Relaxed structures from a DFT study of an adlayer of CHC on N-terminated ε-TaN(10-11)

They can include metastable forms and reference structures, such as a clean host or a free molecule. Learned potentials proposed many of the starting structures, and made any amorphous part.

A slab (C2HN48Ta48), relaxed in rev-vdW-DF2 with the first 56 atoms held:
99
Lattice="10.7408 0 0 0 10.4199 0 0 0 27.5" pbc="T T F"
N 3.712 1.023 6
N 9.083 3.628 6
N 3.712 6.233 6
N 9.083 8.838 6
Ta 5.541 0 6.553
Ta 0.17 2.605 6.553
Ta 5.541 5.21 6.553
Ta 0.17 7.815 6.553
Ta 2.224 0 6.961
N 7.594 0.559 6.961
Ta 7.594 2.605 6.961
N 2.224 3.164 6.961
Ta 2.224 5.21 6.961
N 7.594 5.769 6.961
Ta 7.594 7.815 6.961
N 2.224 8.374 6.961
Ta 9.648 0 7.369
Ta 4.277 2.605 7.369
Ta 9.648 5.21 7.369
Ta 4.277 7.815 7.369
N 0.735 1.023 7.922
N 6.106 3.628 7.922
N 0.735 6.233 7.922
N 6.106 8.838 7.922
N 5.292 1.023 8.447
N 10.662 3.628 8.447
N 5.292 6.233 8.447
N 10.662 8.838 8.447
Ta 7.12 0 9
Ta 1.75 2.605 9
Ta 7.12 5.21 9
Ta 1.75 7.815 9
Ta 3.803 0 9.408
N 9.174 0.559 9.408
Ta 9.174 2.605 9.408
N 3.803 3.164 9.408
Ta 3.803 5.21 9.408
N 9.174 5.769 9.408
Ta 9.174 7.815 9.408
N 3.803 8.374 9.408
Ta 0.486 0 9.816
Ta 5.857 2.605 9.816
Ta 0.486 5.21 9.816
Ta 5.857 7.815 9.816
N 2.315 1.023 10.369
N 7.685 3.628 10.369
N 2.315 6.233 10.369
N 7.685 8.838 10.369
N 6.872 1.023 10.894
N 1.501 3.628 10.894
N 6.872 6.233 10.894
N 1.501 8.838 10.894
Ta 8.7 0 11.447
Ta 3.33 2.605 11.447
Ta 8.7 5.21 11.447
Ta 3.33 7.815 11.447
N 0.01 0.544 11.847
Ta 0.029 2.582 11.842
Ta 5.387 5.199 11.842
Ta 5.387 10.415 11.85
N 5.383 3.157 11.852
N 0.007 5.76 11.876
Ta 0.013 7.805 11.865
N 5.382 8.374 11.857
Ta 7.444 2.592 12.27
Ta 2.061 5.215 12.277
Ta 7.433 7.832 12.268
Ta 2.067 10.409 12.255
N 3.893 1.023 12.793
N 9.302 3.626 12.814
N 3.917 6.231 12.798
N 9.255 8.849 12.792
N 3.05 3.622 13.328
N 8.411 6.217 13.301
N 3.049 8.813 13.323
N 8.438 1.009 13.384
Ta 4.958 2.633 13.924
Ta 4.994 7.837 13.942
Ta 10.352 10.393 13.918
Ta 10.35 5.215 13.991
Ta 1.536 2.547 14.224
Ta 6.848 0.027 14.259
N 1.627 0.517 14.319
N 6.936 3.147 14.287
N 1.641 5.83 14.329
Ta 1.496 7.834 14.268
N 6.978 8.444 14.308
Ta 6.932 5.205 14.358
Ta 3.718 0.023 14.592
Ta 3.751 5.26 14.607
Ta 9.042 7.777 14.633
Ta 9.031 2.784 14.672
N 0.167 3.535 15.119
N 5.344 0.986 15.161
N 5.368 6.202 15.181
N 10.724 8.769 15.152
C 8.677 4.634 15.606
C 8.927 5.971 15.878
H 9.15 6.271 16.925

A slab (C2HN48Ta48), relaxed in rev-vdW-DF2 with the first 56 atoms held:
99
Lattice="10.7408 0 0 0 10.4199 0 0 0 27.5" pbc="T T F"
N 3.712 1.023 6
N 9.083 3.628 6
N 3.712 6.233 6
N 9.083 8.838 6
Ta 5.541 0 6.553
Ta 0.17 2.605 6.553
Ta 5.541 5.21 6.553
Ta 0.17 7.815 6.553
Ta 2.224 0 6.961
N 7.594 0.559 6.961
Ta 7.594 2.605 6.961
N 2.224 3.164 6.961
Ta 2.224 5.21 6.961
N 7.594 5.769 6.961
Ta 7.594 7.815 6.961
N 2.224 8.374 6.961
Ta 9.648 0 7.369
Ta 4.277 2.605 7.369
Ta 9.648 5.21 7.369
Ta 4.277 7.815 7.369
N 0.735 1.023 7.922
N 6.106 3.628 7.922
N 0.735 6.233 7.922
N 6.106 8.838 7.922
N 5.292 1.023 8.447
N 10.662 3.628 8.447
N 5.292 6.233 8.447
N 10.662 8.838 8.447
Ta 7.12 0 9
Ta 1.75 2.605 9
Ta 7.12 5.21 9
Ta 1.75 7.815 9
Ta 3.803 0 9.408
N 9.174 0.559 9.408
Ta 9.174 2.605 9.408
N 3.803 3.164 9.408
Ta 3.803 5.21 9.408
N 9.174 5.769 9.408
Ta 9.174 7.815 9.408
N 3.803 8.374 9.408
Ta 0.486 0 9.816
Ta 5.857 2.605 9.816
Ta 0.486 5.21 9.816
Ta 5.857 7.815 9.816
N 2.315 1.023 10.369
N 7.685 3.628 10.369
N 2.315 6.233 10.369
N 7.685 8.838 10.369
N 6.872 1.023 10.894
N 1.501 3.628 10.894
N 6.872 6.233 10.894
N 1.501 8.838 10.894
Ta 8.7 0 11.447
Ta 3.33 2.605 11.447
Ta 8.7 5.21 11.447
Ta 3.33 7.815 11.447
Ta 0.015 2.6 11.844
Ta 5.396 5.19 11.85
N 0.013 0.559 11.856
N 5.383 3.149 11.855
N 0.013 5.769 11.86
Ta 0.018 7.809 11.859
N 5.376 8.365 11.866
Ta 5.379 10.409 11.862
Ta 2.07 0.015 12.261
Ta 7.438 2.596 12.259
Ta 2.07 5.208 12.273
Ta 7.417 7.813 12.278
N 3.884 1.042 12.787
N 9.272 3.629 12.795
N 3.92 6.221 12.814
N 9.272 8.835 12.802
N 8.415 0.999 13.325
N 3.051 3.606 13.329
N 8.421 6.214 13.332
N 3.034 8.823 13.289
Ta 10.353 0.022 13.939
Ta 4.981 2.576 13.92
Ta 10.354 5.246 13.936
Ta 4.918 7.781 13.989
N 1.602 0.633 14.283
Ta 1.477 2.621 14.263
N 7.003 3.152 14.313
Ta 6.891 5.165 14.25
N 1.649 5.808 14.342
Ta 1.532 7.822 14.344
N 6.98 8.397 14.337
Ta 6.867 10.412 14.26
Ta 9.095 2.633 14.591
Ta 3.736 5.169 14.613
Ta 9.104 7.853 14.604
Ta 3.674 10.365 14.678
N 5.367 0.93 15.141
N 5.411 6.077 15.143
N 10.726 3.594 15.158
N 10.723 8.813 15.172
C 3.683 8.32 15.681
C 2.869 9.17 16.307
H 2.092 9.084 17.069

A slab (C2HN48Ta48), relaxed in rev-vdW-DF2 with the first 56 atoms held:
99
Lattice="10.7408 0 0 0 10.4199 0 0 0 27.5" pbc="T T F"
N 3.712 1.023 6
N 9.083 3.628 6
N 3.712 6.233 6
N 9.083 8.838 6
Ta 5.541 0 6.553
Ta 0.17 2.605 6.553
Ta 5.541 5.21 6.553
Ta 0.17 7.815 6.553
Ta 2.224 0 6.961
N 7.594 0.559 6.961
Ta 7.594 2.605 6.961
N 2.224 3.164 6.961
Ta 2.224 5.21 6.961
N 7.594 5.769 6.961
Ta 7.594 7.815 6.961
N 2.224 8.374 6.961
Ta 9.648 0 7.369
Ta 4.277 2.605 7.369
Ta 9.648 5.21 7.369
Ta 4.277 7.815 7.369
N 0.735 1.023 7.922
N 6.106 3.628 7.922
N 0.735 6.233 7.922
N 6.106 8.838 7.922
N 5.292 1.023 8.447
N 10.662 3.628 8.447
N 5.292 6.233 8.447
N 10.662 8.838 8.447
Ta 7.12 0 9
Ta 1.75 2.605 9
Ta 7.12 5.21 9
Ta 1.75 7.815 9
Ta 3.803 0 9.408
N 9.174 0.559 9.408
Ta 9.174 2.605 9.408
N 3.803 3.164 9.408
Ta 3.803 5.21 9.408
N 9.174 5.769 9.408
Ta 9.174 7.815 9.408
N 3.803 8.374 9.408
Ta 0.486 0 9.816
Ta 5.857 2.605 9.816
Ta 0.486 5.21 9.816
Ta 5.857 7.815 9.816
N 2.315 1.023 10.369
N 7.685 3.628 10.369
N 2.315 6.233 10.369
N 7.685 8.838 10.369
N 6.872 1.023 10.894
N 1.501 3.628 10.894
N 6.872 6.233 10.894
N 1.501 8.838 10.894
Ta 8.7 0 11.447
Ta 3.33 2.605 11.447
Ta 8.7 5.21 11.447
Ta 3.33 7.815 11.447
Ta 0.016 2.596 11.849
Ta 5.392 5.189 11.844
Ta 0.007 7.811 11.835
N 0.014 0.557 11.856
N 5.381 3.148 11.854
N 0.009 5.772 11.858
N 5.378 8.366 11.86
Ta 5.384 10.409 11.857
Ta 2.072 0.014 12.275
Ta 7.437 2.6 12.259
Ta 2.062 5.208 12.267
Ta 7.429 7.813 12.278
N 3.889 1.026 12.801
N 9.27 3.63 12.793
N 3.911 6.212 12.802
N 9.281 8.835 12.799
N 8.41 0.999 13.337
N 3.049 3.605 13.342
N 8.41 6.21 13.335
N 3.051 8.821 13.286
Ta 10.366 0.002 13.946
Ta 4.978 2.585 13.928
Ta 10.345 5.243 13.93
Ta 4.946 7.797 13.958
Ta 6.855 0.003 14.264
N 1.601 0.613 14.314
Ta 1.475 2.617 14.256
N 6.999 3.18 14.309
Ta 6.862 5.193 14.256
N 1.64 5.762 14.332
N 7.006 8.409 14.329
Ta 1.611 7.819 14.436
Ta 9.084 2.645 14.591
Ta 3.68 5.241 14.612
Ta 9.124 7.856 14.607
Ta 3.651 10.351 14.678
N 5.382 0.978 15.125
N 10.724 3.582 15.16
N 5.386 6.134 15.15
N 10.726 8.813 15.197
C 3.17 8.173 15.751
C 4.355 8.808 15.994
H 5.146 8.64 16.732

A slab (C2HN48Ta48), relaxed in rev-vdW-DF2 with the first 56 atoms held:
99
Lattice="10.7408 0 0 0 10.4199 0 0 0 27.5" pbc="T T F"
N 3.712 1.023 6
N 9.083 3.628 6
N 3.712 6.233 6
N 9.083 8.838 6
Ta 5.541 0 6.553
Ta 0.17 2.605 6.553
Ta 5.541 5.21 6.553
Ta 0.17 7.815 6.553
Ta 2.224 0 6.961
N 7.594 0.559 6.961
Ta 7.594 2.605 6.961
N 2.224 3.164 6.961
Ta 2.224 5.21 6.961
N 7.594 5.769 6.961
Ta 7.594 7.815 6.961
N 2.224 8.374 6.961
Ta 9.648 0 7.369
Ta 4.277 2.605 7.369
Ta 9.648 5.21 7.369
Ta 4.277 7.815 7.369
N 0.735 1.023 7.922
N 6.106 3.628 7.922
N 0.735 6.233 7.922
N 6.106 8.838 7.922
N 5.292 1.023 8.447
N 10.662 3.628 8.447
N 5.292 6.233 8.447
N 10.662 8.838 8.447
Ta 7.12 0 9
Ta 1.75 2.605 9
Ta 7.12 5.21 9
Ta 1.75 7.815 9
Ta 3.803 0 9.408
N 9.174 0.559 9.408
Ta 9.174 2.605 9.408
N 3.803 3.164 9.408
Ta 3.803 5.21 9.408
N 9.174 5.769 9.408
Ta 9.174 7.815 9.408
N 3.803 8.374 9.408
Ta 0.486 0 9.816
Ta 5.857 2.605 9.816
Ta 0.486 5.21 9.816
Ta 5.857 7.815 9.816
N 2.315 1.023 10.369
N 7.685 3.628 10.369
N 2.315 6.233 10.369
N 7.685 8.838 10.369
N 6.872 1.023 10.894
N 1.501 3.628 10.894
N 6.872 6.233 10.894
N 1.501 8.838 10.894
Ta 8.7 0 11.447
Ta 3.33 2.605 11.447
Ta 8.7 5.21 11.447
Ta 3.33 7.815 11.447
Ta 0.028 2.581 11.845
Ta 5.381 5.203 11.838
N 0.013 0.541 11.852
N 5.38 3.162 11.858
N 0 5.755 11.886
Ta 0.009 7.803 11.863
N 5.384 8.376 11.854
Ta 5.387 10.416 11.851
Ta 7.436 2.6 12.27
Ta 2.053 5.213 12.281
Ta 7.442 7.834 12.275
Ta 2.07 10.409 12.254
N 3.895 1.026 12.794
N 9.298 3.623 12.811
N 3.913 6.231 12.799
N 9.258 8.857 12.787
N 8.437 1.009 13.349
N 3.049 3.619 13.329
N 8.402 6.208 13.283
N 3.046 8.81 13.331
Ta 4.973 2.635 13.931
Ta 5.004 7.832 13.941
Ta 10.362 10.397 13.921
Ta 10.311 5.203 14.005
Ta 1.533 2.564 14.234
Ta 6.842 0.033 14.259
N 1.631 0.543 14.307
N 6.984 3.118 14.324
N 1.619 5.809 14.336
Ta 1.484 7.822 14.267
N 6.983 8.452 14.316
Ta 6.97 5.202 14.413
Ta 3.713 0.028 14.589
Ta 9.07 2.653 14.616
Ta 3.759 5.259 14.602
Ta 9.031 7.747 14.685
N 0.099 3.512 15.129
N 0.002 8.774 15.142
N 5.34 0.982 15.167
N 5.381 6.201 15.178
C 8.575 4.75 15.803
C 8.858 6.093 15.856
H 8.811 3.997 16.599

A slab (C6H3N48Ta48), relaxed in rev-vdW-DF2 with the first 56 atoms held:
105
Lattice="10.7408 0 0 0 10.4199 0 0 0 27.5" pbc="T T F"
N 3.712 1.023 6
N 9.083 3.628 6
N 3.712 6.233 6
N 9.083 8.838 6
Ta 5.541 0 6.553
Ta 0.17 2.605 6.553
Ta 5.541 5.21 6.553
Ta 0.17 7.815 6.553
Ta 2.224 0 6.961
N 7.594 0.559 6.961
Ta 7.594 2.605 6.961
N 2.224 3.164 6.961
Ta 2.224 5.21 6.961
N 7.594 5.769 6.961
Ta 7.594 7.815 6.961
N 2.224 8.374 6.961
Ta 9.648 0 7.369
Ta 4.277 2.605 7.369
Ta 9.648 5.21 7.369
Ta 4.277 7.815 7.369
N 0.735 1.023 7.922
N 6.106 3.628 7.922
N 0.735 6.233 7.922
N 6.106 8.838 7.922
N 5.292 1.023 8.447
N 10.662 3.628 8.447
N 5.292 6.233 8.447
N 10.662 8.838 8.447
Ta 7.12 0 9
Ta 1.75 2.605 9
Ta 7.12 5.21 9
Ta 1.75 7.815 9
Ta 3.803 0 9.408
N 9.174 0.559 9.408
Ta 9.174 2.605 9.408
N 3.803 3.164 9.408
Ta 3.803 5.21 9.408
N 9.174 5.769 9.408
Ta 9.174 7.815 9.408
N 3.803 8.374 9.408
Ta 0.486 0 9.816
Ta 5.857 2.605 9.816
Ta 0.486 5.21 9.816
Ta 5.857 7.815 9.816
N 2.315 1.023 10.369
N 7.685 3.628 10.369
N 2.315 6.233 10.369
N 7.685 8.838 10.369
N 6.872 1.023 10.894
N 1.501 3.628 10.894
N 6.872 6.233 10.894
N 1.501 8.838 10.894
Ta 8.7 0 11.447
Ta 3.33 2.605 11.447
Ta 8.7 5.21 11.447
Ta 3.33 7.815 11.447
Ta 0.019 2.591 11.848
N 5.387 3.154 11.849
Ta 5.39 5.194 11.833
Ta 0.014 7.799 11.842
N 0.006 0.548 11.874
N 0.006 5.757 11.859
N 5.379 8.37 11.862
Ta 5.38 10.416 11.854
Ta 2.06 0.008 12.269
Ta 7.442 2.602 12.255
Ta 2.067 5.201 12.261
Ta 7.435 7.819 12.265
N 3.895 1.028 12.792
N 9.283 3.622 12.81
N 3.929 6.223 12.81
N 9.301 8.835 12.812
N 8.422 1.023 13.322
N 8.421 6.241 13.323
N 3.049 8.828 13.298
N 3.073 3.628 13.356
Ta 4.96 2.567 13.925
Ta 10.308 5.194 13.946
Ta 4.964 7.808 13.957
Ta 10.321 10.41 13.972
Ta 1.531 2.585 14.228
Ta 6.93 0.008 14.33
N 1.613 0.578 14.309
N 6.919 3.143 14.25
Ta 6.925 5.165 14.267
N 1.559 5.752 14.259
Ta 1.558 7.78 14.282
N 6.938 8.403 14.264
Ta 3.689 10.398 14.648
Ta 8.979 2.72 14.724
Ta 3.653 5.369 14.673
Ta 8.991 7.943 14.725
N 0.097 3.524 15.116
N 5.477 6.146 15.124
N 0.086 8.749 15.129
N 5.349 0.953 15.165
C 8.713 4.698 15.637
C 3.306 7.266 15.616
C 8.683 9.895 15.645
C 8.998 0.788 15.923
C 9.103 5.981 15.926
C 3.679 8.565 15.907
H 3.988 8.808 16.944
H 9.217 1.063 16.975
H 9.392 6.23 16.966

A slab (C6H3N48Ta48), relaxed in rev-vdW-DF2 with the first 56 atoms held:
105
Lattice="10.7408 0 0 0 10.4199 0 0 0 27.5" pbc="T T F"
N 3.712 1.023 6
N 9.083 3.628 6
N 3.712 6.233 6
N 9.083 8.838 6
Ta 5.541 0 6.553
Ta 0.17 2.605 6.553
Ta 5.541 5.21 6.553
Ta 0.17 7.815 6.553
Ta 2.224 0 6.961
N 7.594 0.559 6.961
Ta 7.594 2.605 6.961
N 2.224 3.164 6.961
Ta 2.224 5.21 6.961
N 7.594 5.769 6.961
Ta 7.594 7.815 6.961
N 2.224 8.374 6.961
Ta 9.648 0 7.369
Ta 4.277 2.605 7.369
Ta 9.648 5.21 7.369
Ta 4.277 7.815 7.369
N 0.735 1.023 7.922
N 6.106 3.628 7.922
N 0.735 6.233 7.922
N 6.106 8.838 7.922
N 5.292 1.023 8.447
N 10.662 3.628 8.447
N 5.292 6.233 8.447
N 10.662 8.838 8.447
Ta 7.12 0 9
Ta 1.75 2.605 9
Ta 7.12 5.21 9
Ta 1.75 7.815 9
Ta 3.803 0 9.408
N 9.174 0.559 9.408
Ta 9.174 2.605 9.408
N 3.803 3.164 9.408
Ta 3.803 5.21 9.408
N 9.174 5.769 9.408
Ta 9.174 7.815 9.408
N 3.803 8.374 9.408
Ta 0.486 0 9.816
Ta 5.857 2.605 9.816
Ta 0.486 5.21 9.816
Ta 5.857 7.815 9.816
N 2.315 1.023 10.369
N 7.685 3.628 10.369
N 2.315 6.233 10.369
N 7.685 8.838 10.369
N 6.872 1.023 10.894
N 1.501 3.628 10.894
N 6.872 6.233 10.894
N 1.501 8.838 10.894
Ta 8.7 0 11.447
Ta 3.33 2.605 11.447
Ta 8.7 5.21 11.447
Ta 3.33 7.815 11.447
Ta 0 2.608 11.846
Ta 5.392 5.194 11.841
N 0.018 5.763 11.843
Ta 0.018 7.801 11.832
Ta 5.38 10.408 11.848
N 0.008 0.566 11.872
N 5.383 3.154 11.863
N 5.376 8.36 11.858
Ta 2.057 0.014 12.272
Ta 7.43 2.606 12.267
Ta 2.078 5.204 12.265
Ta 7.436 7.812 12.263
N 3.909 1.018 12.793
N 9.258 3.632 12.79
N 3.915 6.218 12.814
N 9.304 8.839 12.813
N 8.412 1.004 13.304
N 3.077 3.622 13.296
N 3.038 8.831 13.311
N 8.437 6.232 13.373
Ta 10.327 5.161 13.919
Ta 4.943 7.784 13.941
Ta 10.359 0.009 13.973
Ta 4.922 2.579 13.957
Ta 6.891 5.183 14.226
N 1.523 5.743 14.244
N 1.641 0.597 14.326
N 6.974 3.175 14.302
Ta 1.544 7.754 14.271
N 6.925 8.392 14.259
Ta 6.905 10.416 14.316
Ta 1.602 2.654 14.423
Ta 9.058 2.58 14.637
Ta 9.011 7.999 14.671
Ta 3.646 10.413 14.653
Ta 3.59 5.294 14.773
N 5.487 6.163 15.098
N 0.111 8.748 15.131
N 5.346 0.909 15.162
N 10.696 3.584 15.187
C 3.342 7.268 15.649
C 8.684 9.864 15.629
C 3.148 3.041 15.759
C 8.986 0.753 15.921
C 3.756 8.546 15.919
C 4.346 3.642 15.961
H 5.155 3.485 16.679
H 4.083 8.81 16.945
H 9.215 1.024 16.972

A slab (C6H3N48Ta48), relaxed in rev-vdW-DF2 with the first 56 atoms held:
105
Lattice="10.7408 0 0 0 10.4199 0 0 0 27.5" pbc="T T F"
N 3.712 1.023 6
N 9.083 3.628 6
N 3.712 6.233 6
N 9.083 8.838 6
Ta 5.541 0 6.553
Ta 0.17 2.605 6.553
Ta 5.541 5.21 6.553
Ta 0.17 7.815 6.553
Ta 2.224 0 6.961
N 7.594 0.559 6.961
Ta 7.594 2.605 6.961
N 2.224 3.164 6.961
Ta 2.224 5.21 6.961
N 7.594 5.769 6.961
Ta 7.594 7.815 6.961
N 2.224 8.374 6.961
Ta 9.648 0 7.369
Ta 4.277 2.605 7.369
Ta 9.648 5.21 7.369
Ta 4.277 7.815 7.369
N 0.735 1.023 7.922
N 6.106 3.628 7.922
N 0.735 6.233 7.922
N 6.106 8.838 7.922
N 5.292 1.023 8.447
N 10.662 3.628 8.447
N 5.292 6.233 8.447
N 10.662 8.838 8.447
Ta 7.12 0 9
Ta 1.75 2.605 9
Ta 7.12 5.21 9
Ta 1.75 7.815 9
Ta 3.803 0 9.408
N 9.174 0.559 9.408
Ta 9.174 2.605 9.408
N 3.803 3.164 9.408
Ta 3.803 5.21 9.408
N 9.174 5.769 9.408
Ta 9.174 7.815 9.408
N 3.803 8.374 9.408
Ta 0.486 0 9.816
Ta 5.857 2.605 9.816
Ta 0.486 5.21 9.816
Ta 5.857 7.815 9.816
N 2.315 1.023 10.369
N 7.685 3.628 10.369
N 2.315 6.233 10.369
N 7.685 8.838 10.369
N 6.872 1.023 10.894
N 1.501 3.628 10.894
N 6.872 6.233 10.894
N 1.501 8.838 10.894
Ta 8.7 0 11.447
Ta 3.33 2.605 11.447
Ta 8.7 5.21 11.447
Ta 3.33 7.815 11.447
Ta 0.02 7.803 11.838
Ta 5.379 10.407 11.849
N 0.013 0.56 11.872
Ta 0.007 2.607 11.862
N 5.379 3.151 11.867
Ta 5.385 5.197 11.854
N 0.02 5.766 11.855
N 5.38 8.36 11.86
Ta 2.069 0.015 12.269
Ta 7.42 2.609 12.271
Ta 2.076 5.219 12.261
Ta 7.426 7.802 12.266
N 3.908 1.03 12.799
N 9.256 3.642 12.797
N 3.895 6.24 12.801
N 9.298 8.835 12.814
N 8.419 1.003 13.297
N 3.042 3.611 13.284
N 3.046 8.833 13.28
N 8.441 6.222 13.361
Ta 10.349 5.191 13.931
Ta 10.346 0.003 13.983
Ta 4.925 2.527 13.97
Ta 4.911 7.735 13.959
Ta 6.886 5.175 14.236
N 1.625 0.631 14.302
Ta 1.52 2.622 14.322
N 6.955 3.17 14.307
N 1.611 5.775 14.296
Ta 1.554 7.783 14.291
N 6.911 8.336 14.271
Ta 6.924 10.376 14.304
Ta 9.055 2.571 14.632
Ta 3.671 5.097 14.707
Ta 9.021 7.969 14.664
Ta 3.692 10.326 14.715
N 5.39 6.045 15.137
N 0.114 8.761 15.122
N 5.388 0.858 15.158
N 10.712 3.562 15.17
C 3.619 8.266 15.643
C 8.675 9.843 15.618
C 3.605 3.048 15.651
C 8.966 0.742 15.896
C 2.881 3.918 16.352
C 2.908 9.128 16.359
H 9.198 1.03 16.944
H 2.102 3.841 17.113
H 2.116 9.035 17.104

A slab (C6H3N48Ta48), relaxed in rev-vdW-DF2 with the first 56 atoms held:
105
Lattice="10.7408 0 0 0 10.4199 0 0 0 27.5" pbc="T T F"
N 3.712 1.023 6
N 9.083 3.628 6
N 3.712 6.233 6
N 9.083 8.838 6
Ta 5.541 0 6.553
Ta 0.17 2.605 6.553
Ta 5.541 5.21 6.553
Ta 0.17 7.815 6.553
Ta 2.224 0 6.961
N 7.594 0.559 6.961
Ta 7.594 2.605 6.961
N 2.224 3.164 6.961
Ta 2.224 5.21 6.961
N 7.594 5.769 6.961
Ta 7.594 7.815 6.961
N 2.224 8.374 6.961
Ta 9.648 0 7.369
Ta 4.277 2.605 7.369
Ta 9.648 5.21 7.369
Ta 4.277 7.815 7.369
N 0.735 1.023 7.922
N 6.106 3.628 7.922
N 0.735 6.233 7.922
N 6.106 8.838 7.922
N 5.292 1.023 8.447
N 10.662 3.628 8.447
N 5.292 6.233 8.447
N 10.662 8.838 8.447
Ta 7.12 0 9
Ta 1.75 2.605 9
Ta 7.12 5.21 9
Ta 1.75 7.815 9
Ta 3.803 0 9.408
N 9.174 0.559 9.408
Ta 9.174 2.605 9.408
N 3.803 3.164 9.408
Ta 3.803 5.21 9.408
N 9.174 5.769 9.408
Ta 9.174 7.815 9.408
N 3.803 8.374 9.408
Ta 0.486 0 9.816
Ta 5.857 2.605 9.816
Ta 0.486 5.21 9.816
Ta 5.857 7.815 9.816
N 2.315 1.023 10.369
N 7.685 3.628 10.369
N 2.315 6.233 10.369
N 7.685 8.838 10.369
N 6.872 1.023 10.894
N 1.501 3.628 10.894
N 6.872 6.233 10.894
N 1.501 8.838 10.894
Ta 8.7 0 11.447
Ta 3.33 2.605 11.447
Ta 8.7 5.21 11.447
Ta 3.33 7.815 11.447
Ta 0.013 2.593 11.85
Ta 0.013 7.804 11.847
N 5.387 8.365 11.847
Ta 5.39 10.404 11.827
N 0.01 0.546 11.861
N 5.383 3.163 11.875
Ta 5.38 5.208 11.865
N 0.008 5.761 11.864
Ta 7.436 2.619 12.277
Ta 2.046 5.212 12.271
Ta 7.449 7.811 12.253
Ta 2.068 10.413 12.267
N 3.94 1.02 12.814
N 9.285 3.634 12.798
N 3.878 6.239 12.793
N 9.275 8.841 12.797
N 8.422 1.018 13.312
N 3.053 3.611 13.296
N 8.41 6.217 13.298
N 3.072 8.833 13.36
Ta 4.954 7.77 13.922
Ta 10.322 10.379 13.946
Ta 4.987 2.609 13.985
Ta 10.268 5.174 13.973
Ta 1.53 7.773 14.219
N 6.913 8.343 14.225
N 1.565 0.544 14.271
Ta 1.564 2.59 14.324
N 7.013 3.235 14.336
Ta 6.906 5.237 14.326
N 1.579 5.772 14.309
Ta 6.924 10.356 14.27
Ta 3.673 5.17 14.633
Ta 3.659 0.167 14.671
Ta 9.073 2.557 14.659
Ta 8.985 7.903 14.782
N 5.5 0.935 15.125
N 0.087 8.699 15.119
N 0.006 3.48 15.167
N 5.327 6.171 15.169
C 3.311 2.024 15.621
C 8.675 9.894 15.618
C 9.027 5.753 15.663
C 9.137 0.733 15.926
C 3.57 3.351 15.897
C 8.212 6.515 16.357
H 9.55 0.936 16.935
H 3.771 3.646 16.949
H 7.413 6.441 17.093

A slab (C8H4N48Ta48), relaxed in rev-vdW-DF2 with the first 56 atoms held:
108
Lattice="10.7408 0 0 0 10.4199 0 0 0 27.5" pbc="T T F"
N 3.712 1.023 6
N 9.083 3.628 6
N 3.712 6.233 6
N 9.083 8.838 6
Ta 5.541 0 6.553
Ta 0.17 2.605 6.553
Ta 5.541 5.21 6.553
Ta 0.17 7.815 6.553
Ta 2.224 0 6.961
N 7.594 0.559 6.961
Ta 7.594 2.605 6.961
N 2.224 3.164 6.961
Ta 2.224 5.21 6.961
N 7.594 5.769 6.961
Ta 7.594 7.815 6.961
N 2.224 8.374 6.961
Ta 9.648 0 7.369
Ta 4.277 2.605 7.369
Ta 9.648 5.21 7.369
Ta 4.277 7.815 7.369
N 0.735 1.023 7.922
N 6.106 3.628 7.922
N 0.735 6.233 7.922
N 6.106 8.838 7.922
N 5.292 1.023 8.447
N 10.662 3.628 8.447
N 5.292 6.233 8.447
N 10.662 8.838 8.447
Ta 7.12 0 9
Ta 1.75 2.605 9
Ta 7.12 5.21 9
Ta 1.75 7.815 9
Ta 3.803 0 9.408
N 9.174 0.559 9.408
Ta 9.174 2.605 9.408
N 3.803 3.164 9.408
Ta 3.803 5.21 9.408
N 9.174 5.769 9.408
Ta 9.174 7.815 9.408
N 3.803 8.374 9.408
Ta 0.486 0 9.816
Ta 5.857 2.605 9.816
Ta 0.486 5.21 9.816
Ta 5.857 7.815 9.816
N 2.315 1.023 10.369
N 7.685 3.628 10.369
N 2.315 6.233 10.369
N 7.685 8.838 10.369
N 6.872 1.023 10.894
N 1.501 3.628 10.894
N 6.872 6.233 10.894
N 1.501 8.838 10.894
Ta 8.7 0 11.447
Ta 3.33 2.605 11.447
Ta 8.7 5.21 11.447
Ta 3.33 7.815 11.447
Ta 0.014 2.594 11.843
Ta 5.384 5.199 11.843
Ta 0.014 7.804 11.843
Ta 5.384 10.409 11.843
N 0.007 0.549 11.862
N 5.377 3.155 11.862
N 0.007 5.76 11.862
N 5.377 8.364 11.862
Ta 7.436 2.603 12.26
Ta 2.065 5.207 12.26
Ta 7.436 7.812 12.26
Ta 2.065 10.417 12.26
N 3.921 1.015 12.812
N 9.291 3.62 12.812
N 3.921 6.225 12.812
N 9.291 8.83 12.812
N 8.423 1.032 13.326
N 3.053 3.637 13.326
N 8.423 6.242 13.326
N 3.053 8.847 13.326
Ta 4.935 2.587 13.949
Ta 10.305 5.192 13.949
Ta 4.935 7.797 13.949
Ta 10.305 10.402 13.949
N 1.557 0.564 14.249
N 6.927 3.169 14.249
N 1.557 5.774 14.249
N 6.927 8.379 14.249
Ta 1.552 2.575 14.265
Ta 6.923 5.18 14.265
Ta 1.552 7.786 14.265
Ta 6.923 10.39 14.265
Ta 3.612 0.129 14.736
Ta 8.982 2.734 14.736
Ta 3.612 5.339 14.736
Ta 8.982 7.944 14.736
N 5.443 0.932 15.123
N 0.072 3.537 15.123
N 5.443 6.142 15.123
N 0.072 8.747 15.123
C 3.319 2.119 15.639
C 8.69 4.724 15.639
C 3.319 7.328 15.639
C 8.689 9.934 15.639
C 9.123 0.787 15.931
C 3.754 3.392 15.931
C 9.121 5.997 15.931
C 3.752 8.602 15.93
H 9.456 1.012 16.963
H 4.087 3.617 16.963
H 9.453 6.224 16.963
H 4.083 8.829 16.963
